Relaxed structures: Fm-3m AgCl(100) on C2221 BaNb2O6(001)

6 cells of AgCl(100) on 2 of BaNb2O6(001), with [011] along [100]; the film is strained by +4.8% and −0.4% in the plane and −1.9% along its normal. The learned potential PET-MAD placed the film on the substrate, for up to three pairs of terminations. DFT then relaxed up to 6 Å on each side of the interface, with the rest of the substrate held and the rest of the film rigid, and the same atoms of each slab alone.

The interface (48 Ag, 16 Ba, 48 Cl, 32 Nb and 96 O atoms), relaxed in r2SCAN+rVV10:
240
Lattice="4.1449 6.5462 0 -10.3389 6.5462 0 0 0 56" pbc="T T F"
O -3.382 4.379 7.26
O -6.479 10.925 7.26
Ba -3.83 6.967 7.776
Ba 3.412 6.967 7.776
O -8.765 5.83 8.46
O -1.523 5.83 8.46
O -1.224 2.82 8.753
O -4.321 9.366 8.753
Nb -2.837 3.844 8.855
O -6.064 6.463 8.923
O 1.178 6.463 8.923
Nb -5.934 10.391 8.855
O -7.151 8.94 9.098
O 0.091 8.94 9.098
Nb -7.885 7.129 9.404
Nb -0.643 7.129 9.404
O 0.743 1.361 9.888
O -3.838 5.247 9.923
O -2.354 7.908 9.888
O -6.935 11.793 9.923
O -6.445 4.133 10.477
O 0.797 4.133 10.477
Nb -0.428 2.788 10.707
Nb -5.425 5.882 10.702
Nb 1.817 5.882 10.702
Nb -3.525 9.334 10.707
O -1.999 3.762 11.036
O -5.096 10.309 11.036
O -7.418 6.636 11.149
O -0.176 6.636 11.149
O -4.753 7.569 11.133
O 2.489 7.569 11.133
O 0.318 2.397 12.53
O -2.779 8.943 12.53
Ba -3.862 2.449 12.603
O -5.05 5.186 12.56
O 2.192 5.186 12.56
Ba -2.403 6.079 12.607
Ba -6.959 8.995 12.603
Ba -5.5 12.625 12.607
O -1.648 1.053 13.911
O -4.745 7.599 13.911
O -1.924 3.805 13.989
O -7.337 6.639 13.992
O -0.095 6.639 13.992
O -5.021 10.351 13.989
Nb -0.508 2.466 14.316
Nb -3.605 9.013 14.316
Nb -5.643 5.69 14.36
Nb 1.598 5.69 14.36
O 0.838 4.049 14.761
O -2.259 10.595 14.761
O 0.803 1.269 15.109
O -3.876 5.315 15.109
O 3.365 5.315 15.109
O -2.294 7.815 15.109
O -7.037 9.036 15.456
O 0.205 9.036 15.456
Nb -2.782 3.878 15.857
Nb -7.892 7.141 15.901
Nb -0.65 7.141 15.901
Nb -5.879 10.425 15.857
O -1.2 2.753 16.226
O -6.077 6.434 16.228
O 1.165 6.434 16.228
O -4.297 9.3 16.226
O -8.683 5.507 16.306
O -1.441 5.507 16.306
Ba -0.748 0.474 17.681
Ba -6.494 4.112 17.681
O -3.47 4.146 17.684
Ba 0.748 4.112 17.681
Ba -3.845 7.02 17.681
O -8.329 7.91 17.679
O -1.087 7.91 17.679
O -6.567 10.692 17.684
O -1.173 2.741 19.135
O -1.449 5.493 19.057
O -6.099 6.453 19.137
O 1.143 6.453 19.137
O -4.27 9.287 19.135
O -4.546 12.04 19.057
Nb -2.589 4.08 19.462
Nb -7.793 7.402 19.506
Nb -0.551 7.402 19.506
Nb -5.686 10.626 19.462
O -3.935 2.497 19.907
O -7.032 9.043 19.907
O 0.779 1.231 20.254
O -3.9 5.278 20.254
O 3.342 5.278 20.254
O -2.318 7.777 20.254
O -6.399 4.057 20.602
O 0.843 4.057 20.602
Nb -0.315 2.668 21.003
Nb -5.544 5.951 21.047
Nb 1.698 5.951 21.047
Nb -3.412 9.214 21.003
O -1.897 3.793 21.371
O -7.359 6.658 21.374
O -0.118 6.658 21.374
O -4.994 10.339 21.371
O -4.753 7.586 21.452
O 2.489 7.586 21.452
O 0.345 2.401 22.817
O -5.086 5.189 22.827
O 2.149 5.187 22.818
Ba -9.589 6.089 22.801
Ba -2.319 6.081 22.778
O -2.717 8.921 22.815
Ba -6.986 8.994 22.813
Ba 0.288 8.985 22.818
O -1.625 1.029 24.197
O -4.688 7.551 24.213
O -1.975 3.817 24.285
O -7.302 6.694 24.313
O -0.049 6.702 24.293
O -5.044 10.312 24.265
Nb 1.544 5.741 24.627
Nb -5.694 5.755 24.611
Nb -0.449 2.375 24.684
Nb -3.491 8.909 24.664
O 0.818 4.048 24.983
O -2.284 10.605 24.966
O -9.417 7.801 25.319
O -2.143 7.849 25.402
O -6.988 11.814 25.409
O -3.95 5.298 25.516
Nb -5.758 10.518 26.009
O -3.904 2.599 26.09
Nb -2.637 4.037 26.055
O -7.001 9.1 26.061
Nb -7.917 7.184 26.434
Nb -0.538 7.212 26.446
O -1.144 2.75 26.472
O 1.179 6.378 26.543
O -4.218 9.284 26.479
O -6.127 6.401 26.565
O -1.392 5.47 26.682
O -4.552 11.995 26.722
Ba -2.052 10.342 27.595
Ba 0.861 3.909 27.662
Ag -4.595 7.326 27.86
O -8.465 7.918 28.032
O -0.944 7.851 28.117
Cl -3.333 4.456 28.75
Cl -6.442 10.629 28.77
Ag -10.29 6.591 29.009
Ag 0.781 8.483 29.579
Cl -6.522 5.971 29.808
Ag -1.764 6.362 29.757
Cl -3.554 8.524 29.777
Cl -0.729 2.241 29.934
Cl 0.915 5.855 30.044
Ag -7.76 8.283 30.144
Ag -4.436 11.122 30.31
Ag -2.326 7.775 32.245
Ag -4.451 4.634 32.269
Cl -1.805 5.159 32.337
Cl -8.436 9.381 32.326
Cl -6.24 12.495 32.327
Ag -7.768 6.569 32.414
Cl 0.325 8.542 32.358
Ag -5.772 9.812 32.407
Ag -1.01 2.299 32.474
Ag 1.161 5.673 32.527
Cl -5.112 7.262 32.529
Cl -2.932 10.416 32.514
Cl -0.925 2.336 35.091
Cl -4.372 4.518 35.091
Ag -1.612 5.064 35.091
Cl 1.147 5.609 35.091
Cl -7.818 6.7 35.091
Ag -5.059 7.246 35.091
Cl -2.299 7.791 35.091
Ag 0.46 8.337 35.091
Ag -8.505 9.428 35.091
Cl -5.746 9.973 35.091
Ag -2.986 10.519 35.091
Ag -6.433 12.701 35.091
Ag -0.925 2.336 37.788
Ag -4.372 4.518 37.788
Cl -1.612 5.064 37.788
Ag 1.147 5.609 37.788
Ag -7.818 6.7 37.788
Cl -5.059 7.246 37.788
Ag -2.299 7.791 37.788
Cl 0.46 8.337 37.788
Cl -8.505 9.428 37.788
Ag -5.746 9.973 37.788
Cl -2.986 10.519 37.788
Cl -6.433 12.701 37.788
Cl -0.925 2.336 40.486
Cl -4.372 4.518 40.486
Ag -1.612 5.064 40.486
Cl 1.147 5.609 40.486
Cl -7.818 6.7 40.486
Ag -5.059 7.246 40.486
Cl -2.299 7.791 40.486
Ag 0.46 8.337 40.486
Ag -8.505 9.428 40.486
Cl -5.746 9.973 40.486
Ag -2.986 10.519 40.486
Ag -6.433 12.701 40.486
Ag -0.925 2.336 43.183
Ag -4.372 4.518 43.183
Cl -1.612 5.064 43.183
Ag 1.147 5.609 43.183
Ag -7.818 6.7 43.183
Cl -5.059 7.246 43.183
Ag -2.299 7.791 43.183
Cl 0.46 8.337 43.183
Cl -8.505 9.428 43.183
Ag -5.746 9.973 43.183
Cl -2.986 10.519 43.183
Cl -6.433 12.701 43.183
Cl -0.905 2.36 45.847
Cl -4.351 4.542 45.847
Cl 1.168 5.633 45.847
Cl -7.798 6.724 45.847
Cl -2.279 7.815 45.847
Cl -5.725 9.997 45.847
Ag -1.591 5.087 45.964
Ag -5.037 7.269 45.964
Ag 0.481 8.36 45.964
Ag -8.484 9.451 45.964
Ag -2.965 10.542 45.964
Ag -6.411 12.724 45.964
Ag -0.912 2.353 48.508
Ag -4.359 4.535 48.508
Ag 1.16 5.626 48.508
Ag -7.805 6.718 48.508
Ag -2.286 7.809 48.508
Ag -5.733 9.991 48.508
Cl -1.601 5.086 48.697
Cl -5.048 7.268 48.697
Cl 0.471 8.359 48.697
Cl -8.494 9.45 48.697
Cl -2.975 10.541 48.697
Cl -6.421 12.723 48.697

The strained slab of Fm-3m AgCl(100) alone (48 Ag and 48 Cl atoms), relaxed in r2SCAN+rVV10:
96
Lattice="4.1449 6.5462 0 -10.3389 6.5462 0 0 0 33.6" pbc="T T F"
Cl -0.597 1.699 7.24
Cl -4.072 3.858 7.248
Cl 0.453 5.584 7.232
Cl -7.504 6.048 7.241
Cl -2.993 7.773 7.235
Cl -6.436 9.981 7.236
Ag -1.571 4.068 7.665
Ag 3.002 5.78 7.668
Ag -5.003 6.245 7.67
Ag -0.444 7.925 7.686
Ag -8.43 8.429 7.674
Ag -3.887 10.118 7.681
Ag -0.897 2.295 10.006
Ag -4.342 4.469 10.012
Ag 1.118 5.595 10.008
Ag -7.794 6.647 10.012
Ag -2.339 7.779 10.014
Ag -5.782 9.962 10.011
Cl 1.67 3.016 10.135
Cl -1.775 5.202 10.134
Cl -5.227 7.383 10.135
Cl 0.682 8.228 10.136
Cl -2.767 10.411 10.136
Cl -6.22 12.595 10.135
Cl -0.916 2.329 12.801
Cl -4.362 4.511 12.801
Ag -1.603 5.056 12.801
Cl 1.157 5.602 12.801
Cl -7.808 6.693 12.801
Ag -5.049 7.239 12.801
Cl -2.29 7.784 12.801
Ag 0.47 8.329 12.801
Ag -8.495 9.421 12.801
Cl -5.736 9.966 12.801
Ag -2.977 10.512 12.801
Ag -6.423 12.694 12.801
Ag -0.916 2.329 15.499
Ag -4.362 4.511 15.499
Cl -1.603 5.056 15.499
Ag 1.157 5.602 15.499
Ag -7.808 6.693 15.499
Cl -5.049 7.239 15.499
Ag -2.29 7.784 15.499
Cl 0.47 8.329 15.499
Cl -8.495 9.421 15.499
Ag -5.736 9.966 15.499
Cl -2.977 10.512 15.499
Cl -6.423 12.694 15.499
Cl -0.916 2.329 18.196
Cl -4.362 4.511 18.196
Ag -1.603 5.056 18.196
Cl 1.157 5.602 18.196
Cl -7.808 6.693 18.196
Ag -5.049 7.239 18.196
Cl -2.29 7.784 18.196
Ag 0.47 8.329 18.196
Ag -8.495 9.421 18.196
Cl -5.736 9.966 18.196
Ag -2.977 10.512 18.196
Ag -6.423 12.694 18.196
Ag -0.916 2.329 20.894
Ag -4.362 4.511 20.894
Cl -1.603 5.056 20.894
Ag 1.157 5.602 20.894
Ag -7.808 6.693 20.894
Cl -5.049 7.239 20.894
Ag -2.29 7.784 20.894
Cl 0.47 8.329 20.894
Cl -8.495 9.421 20.894
Ag -5.736 9.966 20.894
Cl -2.977 10.512 20.894
Cl -6.423 12.694 20.894
Cl -0.895 2.353 23.558
Cl -4.342 4.535 23.558
Cl 1.177 5.626 23.558
Cl -7.788 6.717 23.558
Cl -2.269 7.808 23.558
Cl -5.715 9.99 23.558
Ag -1.581 5.08 23.674
Ag -5.028 7.262 23.674
Ag 0.491 8.353 23.674
Ag -8.474 9.444 23.674
Ag -2.955 10.535 23.674
Ag -6.402 12.717 23.674
Ag -0.903 2.346 26.218
Ag -4.349 4.528 26.218
Ag 1.169 5.619 26.218
Ag -7.795 6.71 26.218
Ag -2.277 7.801 26.218
Ag -5.723 9.983 26.218
Cl -1.592 5.078 26.407
Cl -5.038 7.26 26.407
Cl 0.481 8.351 26.407
Cl -8.484 9.442 26.407
Cl -2.965 10.534 26.407
Cl -6.412 12.716 26.407

The interface (48 Ag, 16 Ba, 48 Cl, 32 Nb and 96 O atoms), relaxed in r2SCAN+rVV10:
240
Lattice="4.1449 6.5462 0 -10.3389 6.5462 0 0 0 56" pbc="T T F"
O -8.47 7.717 7.253
O -1.228 7.717 7.253
Ba -0.67 0.49 7.799
Ba -3.767 7.036 7.799
O -1.747 5.418 8.482
O -4.844 11.964 8.482
O -6.136 6.444 8.776
O 1.106 6.444 8.776
O -1.153 2.72 8.931
Nb -7.777 7.43 8.852
Nb -0.535 7.43 8.852
O -4.25 9.266 8.931
O -3.871 2.596 9.125
O -6.968 9.142 9.125
Nb -2.562 4.058 9.413
Nb -5.659 10.604 9.413
O -3.993 5.252 9.88
O 3.249 5.252 9.88
O -9.46 7.784 9.924
O -2.218 7.784 9.924
O -6.394 4.073 10.481
O 0.848 4.073 10.481
Nb -0.201 2.594 10.662
Nb -3.298 9.14 10.662
Nb -5.666 5.988 10.758
Nb 1.576 5.988 10.758
O -7.368 6.712 11.048
O -0.126 6.712 11.048
O -1.638 1.045 11.111
O -4.735 7.592 11.111
O -1.889 3.863 11.152
O -4.986 10.409 11.152
O -5.099 5.236 12.544
O 2.142 5.236 12.544
O 0.383 2.346 12.565
Ba -9.627 6.11 12.606
Ba -2.385 6.11 12.606
O -2.714 8.892 12.565
Ba -6.964 8.956 12.602
Ba 0.278 8.956 12.602
O -1.648 1.053 13.917
O -4.745 7.599 13.917
O -1.924 3.805 13.995
O -7.337 6.639 13.997
O -0.095 6.639 13.997
O -5.021 10.351 13.995
Nb -0.508 2.466 14.322
Nb -3.605 9.013 14.322
Nb -5.643 5.69 14.366
Nb 1.598 5.69 14.366
O 0.838 4.049 14.767
O -2.259 10.595 14.767
O 0.803 1.269 15.115
O -3.876 5.315 15.115
O 3.365 5.315 15.115
O -2.294 7.815 15.115
O -7.037 9.036 15.462
O 0.205 9.036 15.462
Nb -2.782 3.878 15.863
Nb -7.892 7.141 15.907
Nb -0.65 7.141 15.907
Nb -5.879 10.425 15.863
O -1.2 2.753 16.232
O -6.077 6.434 16.234
O 1.165 6.434 16.234
O -4.297 9.3 16.232
O -8.683 5.507 16.312
O -1.441 5.507 16.312
Ba -0.748 0.474 17.687
Ba -6.494 4.112 17.687
O -3.47 4.146 17.69
Ba 0.748 4.112 17.687
Ba -3.845 7.02 17.687
O -8.329 7.91 17.684
O -1.087 7.91 17.684
O -6.567 10.692 17.69
O -1.173 2.741 19.141
O -1.449 5.493 19.063
O -6.099 6.453 19.143
O 1.143 6.453 19.143
O -4.27 9.287 19.141
O -4.546 12.04 19.063
Nb -2.589 4.08 19.467
Nb -7.793 7.402 19.512
Nb -0.551 7.402 19.512
Nb -5.686 10.626 19.467
O -3.935 2.497 19.913
O -7.032 9.043 19.913
O 0.779 1.231 20.26
O -3.9 5.278 20.26
O 3.342 5.278 20.26
O -2.318 7.777 20.26
O -6.399 4.057 20.608
O 0.843 4.057 20.608
Nb -0.315 2.668 21.008
Nb -3.412 9.214 21.008
Nb -5.544 5.951 21.053
Nb 1.698 5.951 21.053
O -1.897 3.793 21.377
O -7.359 6.658 21.38
O -0.118 6.658 21.38
O -4.994 10.339 21.377
O -4.753 7.586 21.458
O 2.489 7.586 21.458
O 0.384 2.362 22.833
Ba -3.845 2.521 22.82
O -5.147 5.204 22.82
O 2.148 5.184 22.818
Ba -9.576 6.072 22.761
Ba -2.34 6.107 22.807
O -2.717 8.918 22.825
Ba -6.922 9.018 22.833
O -1.563 1.004 24.226
O -4.735 7.581 24.195
O -1.913 3.753 24.312
O -7.408 6.654 24.294
O -0.07 6.709 24.259
O -5.016 10.277 24.296
Nb -0.394 2.686 24.622
Nb -3.471 9.246 24.644
Nb -5.436 5.941 24.68
Nb 1.857 5.882 24.668
O -6.391 4.064 25.002
O 0.833 4.074 24.971
O -3.83 5.18 25.304
O -2.276 7.795 25.398
O -6.946 11.674 25.41
O 0.783 1.331 25.549
Nb -0.567 7.262 26
O 0.175 8.99 26.047
Nb -7.923 7.077 26.074
O -7.095 8.96 26.08
Nb -2.636 4.103 26.431
Nb -5.798 10.353 26.422
O -6.063 6.42 26.475
O 1.194 6.384 26.481
O -4.21 9.286 26.547
O -1.17 2.803 26.566
O -1.395 5.534 26.719
O -4.474 11.99 26.685
Ba 1.136 3.978 27.606
Ba -6.277 4.108 27.676
Ag -1.369 1.031 27.873
O -3.546 4.288 28.02
O -6.439 10.604 28.122
Cl -8.528 7.662 28.763
Cl -0.974 7.837 28.753
Ag -3.143 6.548 28.959
Ag -6.293 8.777 29.613
Ag -5.454 11.974 29.732
Cl -0.96 3.349 29.813
Cl 2.135 6.116 29.781
Cl -5.426 6.239 29.949
Cl -3.851 9.734 30.049
Ag -3.575 3.566 30.146
Ag -0.612 5.812 30.31
Ag -6.96 11.857 32.23
Ag 1.181 2.026 32.283
Cl -4.829 3.574 32.334
Cl -8.519 5.947 32.33
Cl -2.559 6.821 32.336
Ag -1.995 4.186 32.426
Ag 0.092 7.532 32.416
Cl -6.517 9.131 32.372
Cl -1.465 1.498 32.534
Cl 0.734 4.732 32.517
Ag -5.598 6.446 32.487
Ag -3.558 9.599 32.531
Ag -1.447 1.454 35.097
Ag -4.893 3.636 35.097
Cl -2.134 4.181 35.097
Ag 0.625 4.727 35.097
Ag -8.34 5.818 35.097
Cl -5.58 6.363 35.097
Ag -2.821 6.909 35.097
Cl -0.062 7.454 35.097
Cl -9.027 8.545 35.097
Ag -6.267 9.091 35.097
Cl -3.508 9.636 35.097
Cl -6.954 11.819 35.097
Cl -1.447 1.454 37.794
Cl -4.893 3.636 37.794
Ag -2.134 4.181 37.794
Cl 0.625 4.727 37.794
Cl -8.34 5.818 37.794
Ag -5.58 6.363 37.794
Cl -2.821 6.909 37.794
Ag -0.062 7.454 37.794
Ag -9.027 8.545 37.794
Cl -6.267 9.091 37.794
Ag -3.508 9.636 37.794
Ag -6.954 11.819 37.794
Ag -1.447 1.454 40.492
Ag -4.893 3.636 40.492
Cl -2.134 4.181 40.492
Ag 0.625 4.727 40.492
Ag -8.34 5.818 40.492
Cl -5.58 6.363 40.492
Ag -2.821 6.909 40.492
Cl -0.062 7.454 40.492
Cl -9.027 8.545 40.492
Ag -6.267 9.091 40.492
Cl -3.508 9.636 40.492
Cl -6.954 11.819 40.492
Cl -1.447 1.454 43.19
Cl -4.893 3.636 43.19
Ag -2.134 4.181 43.19
Cl 0.625 4.727 43.19
Cl -8.34 5.818 43.19
Ag -5.58 6.363 43.19
Cl -2.821 6.909 43.19
Ag -0.062 7.454 43.19
Ag -9.027 8.545 43.19
Cl -6.267 9.091 43.19
Ag -3.508 9.636 43.19
Ag -6.954 11.819 43.19
Cl -2.113 4.205 45.854
Cl -5.56 6.387 45.854
Cl -0.041 7.478 45.854
Cl -9.006 8.569 45.854
Cl -3.487 9.66 45.854
Cl -6.934 11.842 45.854
Ag -1.426 1.477 45.97
Ag -4.872 3.659 45.97
Ag 0.647 4.75 45.97
Ag -8.318 5.841 45.97
Ag -2.8 6.932 45.97
Ag -6.246 9.114 45.97
Ag -2.121 4.198 48.514
Ag -5.567 6.38 48.514
Ag -0.049 7.471 48.514
Ag -9.014 8.563 48.514
Ag -3.495 9.654 48.514
Ag -6.941 11.836 48.514
Cl -1.436 1.476 48.703
Cl -4.882 3.658 48.703
Cl 0.637 4.749 48.703
Cl -8.329 5.84 48.703
Cl -2.81 6.931 48.703
Cl -6.256 9.113 48.703

The interface (48 Ag, 16 Ba, 48 Cl, 32 Nb and 96 O atoms), relaxed in r2SCAN+rVV10:
240
Lattice="4.1449 6.5462 0 -10.3389 6.5462 0 0 0 53.76" pbc="T T F"
O -3.538 4.302 6.66
O -8.517 7.919 6.682
O -1.275 7.919 6.682
O -6.635 10.848 6.66
Ba -0.614 0.413 7.069
Ba -6.068 3.888 7.147
Ba 1.174 3.887 7.147
Ba -3.711 6.959 7.069
O -1.166 2.786 8.032
O -1.509 5.539 8.017
O -6.118 6.441 8.047
O 1.124 6.441 8.047
O -4.263 9.332 8.032
O -4.606 12.085 8.017
Nb -2.677 4.016 8.265
Nb -7.843 7.353 8.306
Nb -0.602 7.353 8.306
Nb -5.774 10.562 8.265
O -3.964 2.516 8.755
O -7.061 9.062 8.755
O 0.773 1.318 9.215
O -3.974 5.26 9.19
O 3.268 5.26 9.19
O -2.324 7.864 9.215
O -6.461 4.098 9.653
O 0.781 4.098 9.653
Nb -0.408 2.674 10.041
Nb -3.505 9.22 10.041
Nb -5.605 5.949 10.056
Nb 1.637 5.948 10.056
O -1.946 3.766 10.334
O -7.35 6.685 10.339
O -0.108 6.685 10.339
O -5.043 10.312 10.334
O -1.652 1.05 10.404
O -4.749 7.596 10.404
Ba -3.845 2.435 11.802
O 0.373 2.401 11.805
O -5.107 5.182 11.799
O 2.134 5.182 11.799
Ba -9.591 6.073 11.802
Ba -2.349 6.072 11.802
O -2.724 8.947 11.805
Ba -6.942 8.981 11.802
O -1.648 1.053 13.177
O -4.745 7.599 13.177
O -1.924 3.805 13.255
O -7.337 6.639 13.258
O -0.095 6.639 13.258
O -5.021 10.351 13.255
Nb -0.508 2.466 13.582
Nb -5.643 5.69 13.627
Nb 1.598 5.69 13.627
Nb -3.605 9.013 13.582
O 0.838 4.049 14.027
O -2.259 10.595 14.027
O 0.803 1.269 14.375
O -3.876 5.315 14.375
O 3.365 5.315 14.375
O -2.294 7.815 14.375
O -7.037 9.036 14.722
O 0.205 9.036 14.722
Nb -2.782 3.878 15.123
Nb -5.879 10.425 15.123
Nb -7.892 7.141 15.168
Nb -0.65 7.141 15.168
O -1.2 2.753 15.492
O -6.077 6.434 15.494
O 1.165 6.434 15.494
O -4.297 9.3 15.492
O -8.683 5.507 15.572
O -1.441 5.507 15.572
Ba -0.748 0.474 16.948
Ba -6.494 4.112 16.948
Ba 0.748 4.112 16.948
Ba -3.845 7.02 16.948
O -8.329 7.91 16.945
O -1.087 7.91 16.945
O -3.47 4.146 16.951
O -6.567 10.692 16.951
O -1.449 5.493 18.323
O -4.546 12.04 18.323
O -1.173 2.741 18.401
O -6.099 6.453 18.403
O 1.143 6.453 18.403
O -4.27 9.287 18.401
Nb -2.589 4.08 18.728
Nb -5.686 10.626 18.728
Nb -7.793 7.402 18.772
Nb -0.551 7.402 18.772
O -3.935 2.497 19.173
O -7.032 9.043 19.173
O 0.779 1.231 19.52
O -3.9 5.278 19.52
O 3.342 5.278 19.52
O -2.318 7.777 19.52
O -6.399 4.057 19.868
O 0.843 4.057 19.868
Nb -0.315 2.668 20.269
Nb -5.544 5.951 20.313
Nb 1.698 5.951 20.313
Nb -3.412 9.214 20.269
O -1.897 3.793 20.637
O -7.359 6.658 20.64
O -0.118 6.658 20.64
O -4.994 10.339 20.637
O -4.753 7.586 20.718
O 2.489 7.586 20.718
O 2.119 5.164 22.047
Ba -9.583 6.089 22.022
Ba -6.919 9.019 22.032
Ba 0.283 8.99 22.041
O 0.355 2.39 22.075
O -5.087 5.203 22.096
Ba -2.365 6.08 22.054
O -2.747 8.911 22.09
O 2.463 7.572 23.447
O -7.286 6.737 23.535
O -4.661 7.54 23.492
O -1.977 3.745 23.606
O -0.091 6.666 23.604
O -4.967 10.376 23.557
Nb -0.452 2.328 23.913
Nb 1.662 5.62 23.921
Nb -5.59 5.641 23.993
Nb -3.54 8.921 23.981
O 0.828 4.007 24.215
O -2.272 10.59 24.22
O -6.909 11.769 24.442
O -9.471 7.679 24.482
O -3.863 5.215 24.733
O -2.138 7.877 24.718
Nb -7.716 7.34 25.33
O -7.056 9.085 25.3
O -3.854 2.477 25.446
Nb -2.622 3.9 25.4
Nb -0.519 7.093 25.443
Nb -5.594 10.66 25.359
O -6.123 6.449 25.738
O 1.277 6.363 25.745
O -4.362 9.263 25.73
O -1.049 2.707 25.768
O -1.408 5.506 25.88
O -8.693 5.536 25.965
Ag 0.821 3.991 26.818
Ag -1.418 0.911 27.326
Cl -6.989 11.18 27.642
Cl -8.863 8.057 27.674
Cl -2.725 3.932 28.015
Cl -0.502 7.426 28.023
Ag -3.009 6.576 28.116
Ag -5.307 3.466 28.167
Ag -8.235 5.308 28.248
Ag -6.213 8.644 28.161
Cl -5.614 6.074 28.531
Cl -3.618 9.197 28.517
Cl -1.466 0.98 30.072
Cl 0.546 4.285 30.685
Ag -9.201 8.176 30.692
Ag -7.125 11.467 30.678
Ag -2.11 3.61 30.756
Cl -8.601 5.523 30.821
Ag 0.037 6.99 30.759
Cl -4.811 3.116 30.913
Cl -2.673 6.35 30.894
Cl -6.543 8.818 30.858
Ag -5.531 5.975 31.009
Ag -3.571 9.062 31.003
Ag -1.533 1.036 33.502
Ag -4.979 3.218 33.502
Cl -2.22 3.764 33.502
Ag 0.539 4.309 33.502
Ag -8.426 5.4 33.502
Cl -5.666 5.946 33.502
Ag -2.907 6.491 33.502
Cl -0.148 7.037 33.502
Cl -9.113 8.128 33.502
Ag -6.353 8.673 33.502
Cl -3.594 9.219 33.502
Cl -7.04 11.401 33.502
Cl -1.533 1.036 36.199
Cl -4.979 3.218 36.199
Ag -2.22 3.764 36.199
Cl 0.539 4.309 36.199
Cl -8.426 5.4 36.199
Ag -5.666 5.946 36.199
Cl -2.907 6.491 36.199
Ag -0.148 7.037 36.199
Ag -9.113 8.128 36.199
Cl -6.353 8.673 36.199
Ag -3.594 9.219 36.199
Ag -7.04 11.401 36.199
Ag -1.533 1.036 38.896
Ag -4.979 3.218 38.896
Cl -2.22 3.764 38.896
Ag 0.539 4.309 38.896
Ag -8.426 5.4 38.896
Cl -5.666 5.946 38.896
Ag -2.907 6.491 38.896
Cl -0.148 7.037 38.896
Cl -9.113 8.128 38.896
Ag -6.353 8.673 38.896
Cl -3.594 9.219 38.896
Cl -7.04 11.401 38.896
Cl -1.533 1.036 41.594
Cl -4.979 3.218 41.594
Ag -2.22 3.764 41.594
Cl 0.539 4.309 41.594
Cl -8.426 5.4 41.594
Ag -5.666 5.946 41.594
Cl -2.907 6.491 41.594
Ag -0.148 7.037 41.594
Ag -9.113 8.128 41.594
Cl -6.353 8.673 41.594
Ag -3.594 9.219 41.594
Ag -7.04 11.401 41.594
Cl -2.2 3.787 44.258
Cl -5.646 5.969 44.258
Cl -0.127 7.061 44.258
Cl -9.092 8.152 44.258
Cl -3.573 9.243 44.258
Cl -7.02 11.425 44.258
Ag -1.512 1.059 44.374
Ag -4.958 3.241 44.374
Ag 0.56 4.332 44.374
Ag -8.405 5.423 44.374
Ag -2.886 6.514 44.374
Ag -6.332 8.697 44.374
Ag -2.207 3.781 46.919
Ag -5.654 5.963 46.919
Ag -0.135 7.054 46.919
Ag -9.1 8.145 46.919
Ag -3.581 9.236 46.919
Ag -7.027 11.418 46.919
Cl -1.522 1.058 47.108
Cl -4.968 3.24 47.108
Cl 0.55 4.331 47.108
Cl -8.415 5.422 47.108
Cl -2.896 6.513 47.108
Cl -6.342 8.695 47.108
